Relaxed structures from a DFT study of an O vacancy holding one H in amorphous InGaZnO4 of low density (5.53 g/cm³)

They can include metastable forms and reference structures, such as a clean host or a free molecule. Learned potentials proposed many of the starting structures, and made any amorphous part.

A periodic cell (Ga24HIn24O95Zn24, charge +1), relaxed in r2SCAN:
168
Lattice="13.0894 0 0 0 13.0894 0 0 0 13.0894" pbc="T T T"
In 1.087 0.321 0.036
Zn 3.613 4.324 0.146
O 7.614 2.03 0.187
O 8.149 9.425 0.25
O 11.457 12.009 0.248
Ga 4.003 0.923 0.252
O 9.777 6.839 0.27
Ga 9.35 2.388 0.387
O 9.46 4.249 0.586
In 13.005 10.325 0.552
In 9.808 10.63 0.584
O 4.635 2.575 0.825
O 1.841 3.738 0.804
Zn 11.451 7.614 0.764
O 12.925 6.222 0.862
O 4.247 10.475 0.913
O 5.394 8.032 1.021
O 1.422 8.88 1.22
Zn 5.709 11.745 1.199
Ga 6.392 2.12 1.444
Zn 2.559 11.073 1.415
O 2.875 0.074 1.455
O 0.066 1.199 1.58
O 11.267 9.437 1.633
Zn 7.214 8.658 1.676
O 10.283 1.812 1.837
O 4.225 5.342 1.869
O 9.25 12.066 1.966
Ga 1.035 2.685 2.084
Ga 5.61 6.514 2.069
O 0.785 11.481 2.073
In 11.254 0.016 2.241
O 5.962 0.428 2.154
In 9.27 5.705 2.177
O 7.444 6.703 2.217
O 6.612 10.488 2.427
Zn 4.671 9.307 2.496
Zn 4.192 3.498 2.731
O 12.726 3.725 2.757
O 6.213 3.252 2.905
In 12.815 5.786 2.966
O 10.93 6.911 3.009
Ga 11.084 2.873 3.109
Zn 1.633 8.639 3.112
Ga 8.059 11.393 3.193
O 2.439 2.341 3.276
Zn 2.698 0.379 3.377
O 3.078 9.922 3.423
O 9.965 4.241 3.544
O 1.484 6.743 3.562
O 4.925 7.484 3.63
Zn 3.337 6.145 3.727
In 11.127 9.645 3.711
Ga 0.402 11.397 3.845
O 11.677 11.666 3.756
Ga 5.856 0.262 3.946
O 9.042 10.036 3.924
O 11.476 1.339 4.084
O 0.338 9.578 4.438
O 4.23 12.762 4.444
O 3.885 4.346 4.5
O 7.431 12.559 4.48
Ga 6.577 3.254 4.686
O 1.634 12.396 4.703
Ga 10.786 6.783 4.93
Zn 2.373 3.164 5.047
O 8.203 2.513 5.134
O 12.332 5.824 5.123
O 7.493 7.877 5.23
Ga 5.675 8.131 5.222
In 3.604 10.866 5.18
O 5.79 1.637 5.286
O 10.571 8.553 5.431
O 9.304 5.985 5.54
Ga 8.747 9.161 5.506
O 5.465 9.94 5.455
Zn 1.221 6.357 5.623
In 9.486 3.972 5.708
O 6.371 4.77 5.655
O 3.137 6.574 5.795
Ga 11.33 1.274 5.899
O 1.331 4.39 6.099
Ga 4.534 5.262 6.086
In 7.872 0.712 6.159
O 11.24 3.105 6.235
Ga 0.961 9.453 6.279
O 2.538 1.755 6.481
O 9.813 0.65 6.739
In 4.415 0.861 6.664
In 7.519 6.244 6.675
O 5.426 6.987 6.715
O 2.793 9.438 6.666
O 0.412 7.804 6.813
In 1.368 12.968 6.765
In 12.555 4.454 6.977
Zn 6.444 10.627 7.012
O 0.351 11.01 6.996
O 3.38 12.129 6.97
O 12.595 0.69 7.057
O 8.287 10.03 7.052
H 10.29 11.598 7.08
O 6.338 12.656 7.214
O 4.113 4.119 7.43
Zn 3.574 7.609 7.397
Zn 2.284 3.495 7.71
O 8.745 4.465 7.719
O 11.466 5.971 7.941
In 11.612 11.108 7.998
Ga 12.243 7.62 8.125
O 7.813 1.55 8.448
O 8.245 7.073 8.395
Zn 8.982 8.812 8.406
O 10.973 9.02 8.408
O 5.302 9.744 8.414
In 3.488 10.729 8.489
O 0.476 3.526 8.588
Zn 9.759 1.019 8.653
O 4.882 1.458 8.748
Zn 13 1.623 8.808
Zn 7.671 3.411 8.821
O 1.434 0.299 8.946
Ga 6.423 0.425 8.9
In 9.742 5.828 9.118
O 2.937 6.99 9.108
Zn 4.689 3.628 9.178
O 11.22 1.94 9.47
O 1.849 10.162 9.498
O 2.874 3.219 9.767
O 13.013 7.793 9.772
Zn 1.731 8.317 9.781
O 6.348 4.224 9.858
Ga 5.918 8.921 9.931
In 3.063 1.155 9.993
O 12.141 11.127 10.042
O 9.685 12.671 9.983
O 7.774 9.26 10.056
O 3.742 12.204 10.081
O 6.662 12.285 10.226
Zn 1.201 4.192 10.328
O 5.407 7.239 10.394
In 1.03 11.796 10.44
In 8.421 11.192 10.461
O 10.135 7.362 10.597
In 11.532 9.047 10.595
O 9.888 4.433 10.725
Ga 11.162 3.038 10.937
Ga 3.472 6.529 10.851
Ga 6.171 5.654 10.993
Ga 5.109 11.786 11.215
O 0.057 0.466 11.287
O 5.351 9.982 11.351
In 11.191 12.98 11.386
O 12.731 3.771 11.454
O 1.767 5.7 11.579
O 9.914 10.175 11.57
O 2.914 8.105 11.746
O 4.507 5.238 11.768
O 7.731 6.167 11.773
In 8.638 8.145 11.806
O 2.741 1.181 12.041
O 10.392 1.793 12.079
Ga 9.368 5.374 12.236
O 12.505 8.656 12.417
O 1.366 11.388 12.504
Zn 4.333 9.003 12.722
O 5.285 12.825 12.698
In 1.201 7.468 12.786
Zn 0.428 4.626 12.928

A periodic cell (Ga24HIn24O95Zn24, charge +1), relaxed in HSE06:
168
Lattice="13.0894 0 0 0 13.0894 0 0 0 13.0894" pbc="T T T"
In 1.075 0.34 0.02
Ga 3.99 0.924 0.232
O 7.606 1.991 0.207
Zn 3.632 4.323 0.152
O 9.787 6.808 0.237
O 8.187 9.38 0.256
O 11.444 12.002 0.263
Ga 9.333 2.374 0.377
O 9.402 4.233 0.569
In 12.986 10.318 0.569
In 9.808 10.613 0.595
O 4.636 2.563 0.812
O 1.844 3.725 0.801
Zn 11.44 7.595 0.796
O 12.942 6.221 0.866
O 4.233 10.469 0.928
O 5.383 8.033 1.042
O 1.398 8.878 1.217
Zn 5.688 11.746 1.213
Zn 2.534 11.104 1.309
O 2.862 0.084 1.434
Ga 6.377 2.1 1.451
O 0.075 1.193 1.574
Zn 7.2 8.657 1.665
O 11.257 9.435 1.664
O 10.306 1.812 1.802
O 4.241 5.332 1.867
O 9.259 12.051 1.966
Ga 1.033 2.683 2.083
Ga 5.613 6.511 2.077
O 0.791 11.46 2.074
In 11.245 0.021 2.24
O 5.949 0.418 2.168
In 9.251 5.671 2.154
O 7.444 6.68 2.198
O 6.628 10.49 2.42
Zn 4.636 9.298 2.498
Zn 4.19 3.501 2.741
O 12.716 3.722 2.744
O 6.197 3.217 2.922
In 12.83 5.772 2.96
O 10.921 6.832 2.96
Ga 11.07 2.875 3.095
Zn 1.613 8.651 3.111
Ga 8.054 11.407 3.193
O 2.431 2.34 3.277
Zn 2.702 0.371 3.369
O 9.913 4.206 3.528
O 3.082 9.875 3.482
O 1.482 6.741 3.557
O 4.939 7.462 3.639
Zn 3.339 6.153 3.743
In 11.117 9.709 3.729
O 11.701 11.694 3.749
Ga 0.422 11.402 3.842
Ga 5.847 0.259 3.958
O 9.047 10.086 3.963
O 11.439 1.346 4.072
O 4.229 12.729 4.425
O 3.884 4.353 4.51
O 0.331 9.599 4.452
O 7.434 12.581 4.474
Ga 6.552 3.241 4.704
O 1.628 12.411 4.708
Ga 10.773 6.766 4.877
Zn 2.379 3.159 5.055
O 12.326 5.831 5.102
O 8.17 2.51 5.176
O 7.502 7.869 5.22
Ga 5.686 8.123 5.22
In 3.626 10.854 5.193
O 5.76 1.627 5.291
O 10.564 8.534 5.368
O 9.315 5.969 5.539
Ga 8.75 9.152 5.503
O 5.474 9.925 5.476
Zn 1.22 6.362 5.619
In 9.47 3.961 5.702
O 6.366 4.763 5.664
O 3.14 6.578 5.805
Ga 11.331 1.29 5.887
O 1.316 4.394 6.088
Ga 4.534 5.269 6.093
In 7.888 0.696 6.163
O 11.233 3.123 6.209
Ga 0.968 9.464 6.281
O 2.555 1.753 6.492
O 9.824 0.657 6.735
In 4.419 0.861 6.684
In 7.526 6.239 6.658
O 5.437 6.986 6.708
O 2.793 9.46 6.689
O 0.42 7.817 6.814
In 1.375 12.97 6.762
O 12.636 0.747 7.01
In 12.549 4.454 6.96
Zn 6.464 10.616 7.028
O 0.353 11.014 7.014
O 3.387 12.138 6.964
O 8.303 10.003 7.055
H 10.3 11.667 7.167
O 6.366 12.658 7.221
O 4.099 4.15 7.444
Zn 3.577 7.614 7.402
Zn 2.28 3.505 7.705
O 8.753 4.461 7.717
O 11.499 5.963 7.963
In 11.623 11.063 8.009
Ga 12.265 7.615 8.133
O 8.259 7.053 8.371
Zn 8.991 8.791 8.422
O 10.989 9.007 8.387
O 5.306 9.771 8.439
O 7.826 1.549 8.467
In 3.502 10.759 8.493
O 0.475 3.544 8.572
Zn 9.768 1.005 8.663
O 4.898 1.459 8.74
Zn 12.996 1.641 8.776
Zn 7.674 3.414 8.823
Ga 6.437 0.427 8.903
O 1.427 0.286 8.955
In 9.755 5.825 9.095
O 2.946 7.024 9.126
Zn 4.681 3.622 9.177
O 11.221 1.966 9.451
O 1.901 10.202 9.547
O 2.867 3.195 9.765
O 13.027 7.825 9.776
Zn 1.744 8.354 9.797
O 6.342 4.232 9.851
Ga 5.924 8.94 9.945
In 3.062 1.143 9.976
O 12.143 11.082 10.043
O 3.815 12.239 10.045
O 9.704 12.667 10.013
O 7.781 9.271 10.065
O 6.702 12.3 10.238
Zn 1.193 4.189 10.322
O 5.409 7.263 10.409
In 0.99 11.796 10.444
O 10.122 7.4 10.547
In 8.44 11.192 10.469
In 11.531 9.041 10.603
O 9.908 4.455 10.715
Ga 11.166 3.045 10.924
Ga 3.456 6.542 10.863
Ga 6.16 5.667 10.975
Ga 5.142 11.803 11.207
O 0.024 0.442 11.295
O 5.362 10.001 11.363
In 11.167 12.989 11.43
O 12.735 3.755 11.458
O 1.75 5.717 11.575
O 9.914 10.187 11.584
O 7.728 6.17 11.748
O 4.499 5.249 11.753
O 2.903 8.103 11.772
In 8.654 8.131 11.798
O 2.73 1.156 12.019
O 10.374 1.806 12.058
Ga 9.341 5.355 12.224
O 12.484 8.659 12.434
O 1.338 11.4 12.516
Zn 4.343 9.007 12.722
O 5.271 12.821 12.702
In 1.181 7.477 12.788
Zn 0.444 4.63 12.921

A periodic cell (Ga24HIn24O95Zn24, charge +1), relaxed in r2SCAN:
168
Lattice="13.0894 0 0 0 13.0894 0 0 0 13.0894" pbc="T T T"
In 1.035 0.316 0.009
O 7.581 2.349 0.148
Zn 3.565 4.324 0.149
Ga 3.972 0.948 0.244
Ga 9.356 2.459 0.316
O 9.746 6.938 0.323
O 11.653 12.009 0.338
In 9.839 10.767 0.412
O 9.727 4.315 0.461
In 13.061 10.309 0.583
Zn 11.461 7.678 0.666
O 4.613 2.587 0.85
O 1.784 3.762 0.761
O 12.911 6.237 0.83
O 4.273 10.521 0.879
O 5.365 8.064 0.976
O 1.499 8.859 1.238
Zn 5.75 11.785 1.156
Ga 6.397 2.168 1.43
Zn 2.601 11.12 1.426
O 2.865 0.101 1.456
Zn 7.19 8.753 1.465
O 0.054 1.229 1.555
O 11.245 9.467 1.584
O 10.182 1.801 1.806
O 4.229 5.364 1.871
Ga 5.617 6.553 2.03
O 9.337 12.022 2.005
O 6.038 0.454 2.125
Ga 1.017 2.71 2.065
In 9.274 5.766 2.052
O 7.446 6.795 2.127
O 0.842 11.458 2.109
In 11.264 0.022 2.206
O 6.646 10.512 2.381
Zn 4.682 9.336 2.458
Zn 4.205 3.515 2.727
O 12.68 3.771 2.669
Ga 11.032 2.938 2.947
O 6.215 3.244 2.94
In 12.801 5.825 2.926
O 10.914 6.905 3.036
Zn 1.653 8.646 3.137
Ga 8.089 11.405 3.179
O 2.416 2.366 3.265
Zn 2.691 0.394 3.38
O 3.117 9.916 3.427
O 9.886 4.268 3.481
O 1.477 6.733 3.571
O 4.922 7.494 3.599
Zn 3.345 6.144 3.72
In 11.103 9.687 3.658
O 11.699 11.714 3.797
Ga 5.867 0.261 3.917
Ga 0.413 11.389 3.866
O 11.53 1.438 3.953
O 9.048 10.077 3.976
O 0.339 9.571 4.433
O 4.244 12.756 4.405
O 3.927 4.338 4.51
O 7.441 12.567 4.474
Ga 6.577 3.229 4.717
O 1.66 12.384 4.718
Ga 10.794 6.779 4.935
Zn 2.43 3.13 5.061
O 12.303 5.738 5.108
O 8.221 2.464 5.154
O 7.505 7.868 5.153
Ga 5.679 8.161 5.162
In 3.605 10.87 5.181
O 5.805 1.609 5.312
O 10.586 8.553 5.404
Ga 8.766 9.147 5.51
O 5.47 9.948 5.481
In 9.48 3.977 5.602
Zn 1.205 6.333 5.614
Ga 11.52 1.269 5.714
O 6.421 4.744 5.705
O 9.378 5.975 5.738
O 3.127 6.551 5.789
O 1.349 4.351 6.088
Ga 4.538 5.26 6.095
In 7.811 0.696 6.186
Ga 0.889 9.469 6.298
O 11.13 2.985 6.364
O 2.585 1.726 6.496
O 9.907 0.563 6.567
In 7.473 6.324 6.621
In 4.447 0.833 6.719
O 5.42 7.012 6.661
O 2.741 9.447 6.668
O 0.374 7.786 6.78
In 1.386 12.901 6.787
O 12.711 0.825 6.949
In 12.572 4.37 6.928
O 0.238 11.016 7.003
O 3.409 12.1 6.984
H 10.159 12.797 7.031
O 8.268 9.924 7.085
Zn 6.439 10.58 7.075
O 6.361 12.619 7.241
O 4.125 4.111 7.431
Zn 3.54 7.632 7.363
Zn 2.296 3.444 7.717
O 9.077 3.958 7.845
O 11.551 5.873 7.942
In 11.361 11.121 7.988
Zn 9.942 2.137 8.078
Ga 12.241 7.559 8.119
O 7.92 1.514 8.434
O 8.31 6.88 8.384
O 5.242 9.68 8.434
Zn 8.931 8.721 8.467
O 10.916 8.877 8.495
In 3.426 10.685 8.501
O 0.453 3.45 8.576
O 4.948 1.417 8.794
O 1.428 0.262 8.944
Ga 6.534 0.399 8.927
Zn 12.998 1.548 8.851
In 9.816 5.609 9.038
Zn 4.745 3.575 9.148
O 2.95 6.999 9.088
Zn 7.887 3.33 9.283
O 11.166 1.751 9.467
O 1.747 10.148 9.486
O 2.882 3.199 9.731
O 13.028 7.726 9.761
Zn 1.742 8.297 9.811
O 6.366 4.202 9.895
Ga 5.881 8.845 9.935
In 3.061 1.138 9.991
O 7.747 9.086 10.076
O 3.671 12.167 10.079
O 11.993 11.187 10.154
O 6.644 12.215 10.209
Zn 1.179 4.197 10.287
O 5.397 7.168 10.416
In 0.934 11.794 10.436
O 9.597 4.063 10.598
In 11.669 9.057 10.588
Ga 3.487 6.496 10.826
O 10.13 6.727 10.802
Ga 11.13 2.949 10.896
Ga 6.172 5.593 11.081
In 8.031 10.886 11.111
Ga 5.061 11.819 11.184
O 13.077 0.497 11.256
O 12.611 3.89 11.343
O 5.44 10.014 11.35
O 1.772 5.684 11.546
In 11.12 12.928 11.465
O 10.002 9.634 11.596
O 2.939 8.097 11.711
O 4.482 5.2 11.785
In 8.675 7.995 11.831
O 7.692 6.074 11.933
O 2.708 1.201 12.034
O 9.234 12.238 11.964
O 10.466 1.774 12.12
Ga 9.485 5.384 12.053
O 12.644 8.644 12.404
O 1.385 11.405 12.487
Zn 4.314 9.048 12.689
O 5.264 12.866 12.665
In 1.269 7.435 12.82
Zn 0.349 4.625 12.874
O 7.964 9.667 13.056

A periodic cell (Ga24HIn24O95Zn24, charge +1), relaxed in HSE06:
168
Lattice="13.0894 0 0 0 13.0894 0 0 0 13.0894" pbc="T T T"
Ga 3.97 0.96 0.222
O 7.579 2.319 0.171
Zn 3.586 4.324 0.16
Ga 9.35 2.44 0.292
O 9.753 6.91 0.304
O 9.699 4.297 0.429
In 9.833 10.747 0.427
O 11.643 11.985 0.355
In 13.041 10.303 0.606
Zn 11.453 7.663 0.705
O 4.62 2.582 0.841
O 1.792 3.744 0.758
O 12.925 6.233 0.835
O 4.26 10.509 0.899
O 5.355 8.065 1.007
O 1.469 8.851 1.239
Zn 5.73 11.783 1.178
Zn 2.568 11.175 1.251
O 2.853 0.124 1.426
Ga 6.388 2.153 1.442
Zn 7.173 8.764 1.474
O 0.069 1.221 1.556
O 11.231 9.462 1.621
O 10.226 1.793 1.756
O 4.248 5.354 1.871
In 9.263 5.73 2.019
Ga 5.627 6.546 2.044
O 9.357 12.009 2.015
O 6.031 0.449 2.138
Ga 1.026 2.705 2.068
O 7.452 6.769 2.112
O 0.866 11.428 2.112
In 11.267 0.018 2.203
O 6.672 10.524 2.379
Zn 4.607 9.308 2.455
Zn 4.204 3.519 2.74
O 12.683 3.76 2.665
Ga 11.031 2.929 2.923
In 12.813 5.805 2.923
O 6.199 3.209 2.964
O 10.91 6.825 2.988
Zn 1.622 8.652 3.139
Ga 8.091 11.427 3.183
O 2.416 2.359 3.27
Zn 2.698 0.378 3.364
O 9.854 4.226 3.453
O 3.118 9.829 3.519
O 1.471 6.723 3.569
O 4.938 7.46 3.613
Zn 3.344 6.151 3.737
In 11.092 9.751 3.681
O 11.735 11.737 3.787
Ga 5.859 0.259 3.928
O 11.492 1.437 3.942
Ga 0.445 11.383 3.862
O 9.059 10.141 4.027
O 4.246 12.716 4.368
O 3.923 4.345 4.522
O 0.328 9.586 4.456
O 7.446 12.595 4.47
Ga 6.55 3.219 4.74
O 1.665 12.387 4.725
Ga 10.776 6.762 4.881
Zn 2.432 3.126 5.069
O 12.293 5.747 5.097
O 7.507 7.873 5.144
O 8.19 2.468 5.191
Ga 5.681 8.16 5.163
In 3.623 10.862 5.196
O 5.78 1.594 5.326
O 10.571 8.532 5.344
Ga 8.764 9.145 5.508
O 5.475 9.938 5.505
In 9.476 3.963 5.578
Zn 1.201 6.344 5.611
Ga 11.521 1.287 5.702
O 6.411 4.741 5.713
O 9.367 5.953 5.69
O 3.126 6.558 5.804
O 1.331 4.355 6.074
Ga 4.535 5.27 6.103
In 7.815 0.69 6.189
O 11.134 3.005 6.339
Ga 0.897 9.483 6.312
O 2.601 1.725 6.51
O 9.912 0.575 6.559
In 7.479 6.321 6.59
O 5.429 7.012 6.655
O 2.743 9.468 6.705
In 4.452 0.841 6.753
O 0.376 7.802 6.791
In 1.394 12.897 6.784
O 12.745 0.856 6.902
In 12.565 4.387 6.913
O 0.259 11.024 7.035
O 3.422 12.113 6.981
H 10.167 12.82 7.021
O 8.274 9.902 7.088
Zn 6.451 10.572 7.092
O 6.387 12.623 7.253
O 4.115 4.138 7.443
Zn 3.54 7.639 7.371
Zn 2.292 3.461 7.71
O 9.079 3.965 7.833
O 11.566 5.88 7.953
In 11.356 11.129 7.991
Zn 9.932 2.146 8.072
Ga 12.247 7.567 8.13
O 8.329 6.869 8.339
O 7.928 1.521 8.443
Zn 8.937 8.709 8.475
O 10.922 8.878 8.505
O 5.243 9.708 8.464
In 3.434 10.713 8.506
O 0.455 3.482 8.556
O 4.968 1.417 8.796
Zn 13.004 1.574 8.793
Ga 6.555 0.4 8.934
O 1.421 0.262 8.951
In 9.819 5.606 9.016
Zn 4.738 3.578 9.15
O 2.957 7.032 9.109
Zn 7.886 3.344 9.28
O 11.188 1.781 9.432
O 1.796 10.188 9.546
O 2.876 3.182 9.727
O 13.033 7.767 9.767
Zn 1.749 8.329 9.826
O 6.361 4.214 9.892
Ga 5.884 8.859 9.949
In 3.061 1.135 9.976
O 7.749 9.083 10.088
O 3.727 12.199 10.055
O 11.989 11.185 10.176
O 6.685 12.227 10.226
Zn 1.169 4.196 10.284
O 5.392 7.19 10.44
In 0.908 11.806 10.441
O 9.61 4.063 10.576
In 11.669 9.072 10.596
Ga 3.472 6.511 10.841
O 10.106 6.713 10.78
Ga 11.133 2.938 10.878
Ga 6.161 5.605 11.073
In 8.04 10.864 11.125
Ga 5.093 11.836 11.174
O 13.053 0.477 11.273
O 12.618 3.854 11.356
O 5.455 10.032 11.362
O 1.752 5.703 11.545
In 11.111 12.905 11.5
O 10.003 9.619 11.604
O 2.93 8.096 11.743
O 4.471 5.209 11.773
In 8.691 7.98 11.834
O 7.685 6.076 11.919
O 2.707 1.195 12.011
Ga 9.469 5.373 12.027
O 9.239 12.201 11.981
O 10.429 1.755 12.069
O 12.624 8.653 12.421
O 1.368 11.428 12.508
Zn 4.336 9.043 12.689
O 5.248 12.857 12.672
In 1.245 7.446 12.82
Zn 0.365 4.628 12.871
In 1.031 0.357 13.077
O 7.981 9.638 13.057

A periodic cell (Ga24HIn24O95Zn24, charge +1), relaxed in r2SCAN:
168
Lattice="13.0894 0 0 0 13.0894 0 0 0 13.0894" pbc="T T T"
In 1.077 0.36 0.003
O 7.633 2.362 0.127
Zn 3.565 4.327 0.149
Ga 4.013 0.959 0.218
O 9.739 6.963 0.312
In 9.882 10.803 0.349
O 11.685 12.041 0.31
Ga 9.4 2.481 0.388
O 9.732 4.345 0.503
Zn 11.455 7.718 0.557
In 0.006 10.343 0.574
O 4.643 2.603 0.823
O 1.767 3.794 0.753
O 12.876 6.262 0.797
O 5.371 8.061 0.941
O 4.272 10.531 0.884
Zn 5.769 11.782 1.11
O 1.486 8.848 1.203
O 2.873 0.131 1.413
Ga 6.431 2.184 1.395
Zn 7.218 8.727 1.353
O 11.254 9.473 1.529
Zn 2.639 11.156 1.5
O 0.069 1.243 1.554
O 10.173 1.825 1.903
O 4.244 5.372 1.854
Ga 5.636 6.558 2.006
O 9.352 12.017 1.962
O 6.069 0.46 2.058
Ga 1.002 2.742 2.064
In 9.293 5.777 2.079
O 7.462 6.804 2.101
O 0.865 11.458 2.126
In 11.279 0.034 2.21
O 6.664 10.472 2.304
Zn 4.737 9.346 2.451
Zn 4.24 3.521 2.707
O 12.674 3.781 2.717
O 6.251 3.255 2.907
In 12.79 5.847 2.908
Ga 11.038 2.929 3.084
O 10.902 6.929 3.078
Zn 1.66 8.648 3.103
Ga 8.107 11.348 3.103
O 2.431 2.395 3.233
Zn 2.676 0.421 3.34
O 3.138 9.89 3.407
O 1.487 6.733 3.534
O 9.895 4.292 3.572
O 4.951 7.499 3.579
In 11.112 9.623 3.618
Zn 3.357 6.158 3.683
Ga 5.851 0.237 3.844
O 11.684 11.659 3.765
Ga 0.404 11.396 3.885
O 11.561 1.369 4.001
O 9.056 10.043 3.95
O 4.238 12.662 4.224
O 0.359 9.561 4.419
O 7.417 12.498 4.383
O 3.941 4.358 4.475
Ga 6.597 3.186 4.687
O 1.634 12.466 4.673
Zn 2.445 3.158 5.022
Ga 10.792 6.741 4.972
O 12.353 5.779 5.124
O 7.54 7.811 5.146
Ga 5.714 8.143 5.147
In 3.649 10.86 5.147
O 5.759 1.578 5.208
O 8.213 2.416 5.166
O 10.59 8.536 5.415
Ga 8.772 9.122 5.489
O 5.517 9.934 5.467
Zn 1.225 6.35 5.582
In 9.474 3.903 5.73
O 6.439 4.714 5.663
Ga 11.409 1.213 5.783
O 3.144 6.563 5.764
O 9.457 5.926 5.903
In 7.968 0.533 6.045
O 1.412 4.372 6.099
Ga 4.553 5.255 6.058
O 11.263 3.011 6.199
Ga 0.918 9.485 6.282
O 2.62 1.746 6.459
In 7.473 6.266 6.608
O 5.435 6.994 6.642
O 2.773 9.46 6.647
O 9.901 0.572 6.7
In 4.519 0.897 6.736
In 1.449 12.993 6.731
O 0.396 7.805 6.788
In 12.624 4.337 6.901
O 0.356 11.1 6.886
O 3.495 12.144 6.918
O 12.578 0.601 7.054
O 8.262 9.866 7.084
Zn 6.446 10.596 7.077
O 6.479 12.669 7.228
Zn 3.551 7.635 7.345
O 4.189 4.067 7.381
Zn 2.342 3.452 7.705
H 10.832 9.316 7.717
In 11.496 11.714 7.709
O 9.156 3.804 7.928
O 11.652 5.77 8.055
Ga 12.336 7.437 8.146
Zn 9.832 1.875 8.218
O 8.226 6.732 8.437
O 10.775 8.616 8.4
O 5.229 9.696 8.418
In 3.424 10.733 8.446
Zn 8.689 8.586 8.464
O 0.49 3.389 8.553
O 4.993 1.413 8.79
O 1.497 0.315 8.898
O 7.999 1.481 8.883
Zn 13.021 1.536 8.95
Ga 6.582 0.384 8.96
In 9.822 5.52 9.022
Zn 4.81 3.612 9.121
O 2.907 7.001 9.056
O 1.732 10.202 9.426
O 11.178 1.671 9.572
Zn 7.966 3.282 9.562
O 2.933 3.25 9.704
O 13.027 7.891 9.746
Zn 1.794 8.366 9.811
O 6.394 4.238 9.912
Ga 5.806 8.857 9.949
In 3.114 1.188 9.979
O 12.042 11.396 10.049
O 7.676 9.07 10.086
O 3.643 12.183 10.07
O 6.604 12.098 10.154
Zn 1.19 4.191 10.254
O 5.346 7.158 10.372
In 1.028 11.875 10.424
In 11.768 9.337 10.479
O 9.575 4.014 10.672
Ga 3.457 6.489 10.798
O 10.098 6.649 10.779
Ga 11.139 2.951 10.942
In 8.104 10.907 11.033
Ga 6.153 5.625 11.086
O 0.074 0.584 11.235
Ga 5.033 11.783 11.168
O 12.614 3.927 11.303
O 10.013 9.666 11.43
O 5.321 9.977 11.353
In 11.176 13.013 11.426
O 1.735 5.704 11.499
O 2.898 8.108 11.668
O 4.456 5.222 11.786
In 8.727 7.997 11.763
O 9.291 12.265 11.903
O 2.756 1.252 12.013
O 7.662 6.105 11.959
Ga 9.442 5.384 12.081
O 10.567 1.807 12.236
O 12.632 8.731 12.328
O 1.402 11.444 12.467
O 5.279 12.861 12.62
Zn 4.239 9.04 12.717
Zn 0.348 4.649 12.844
In 1.219 7.458 12.766
O 8.035 9.68 12.988
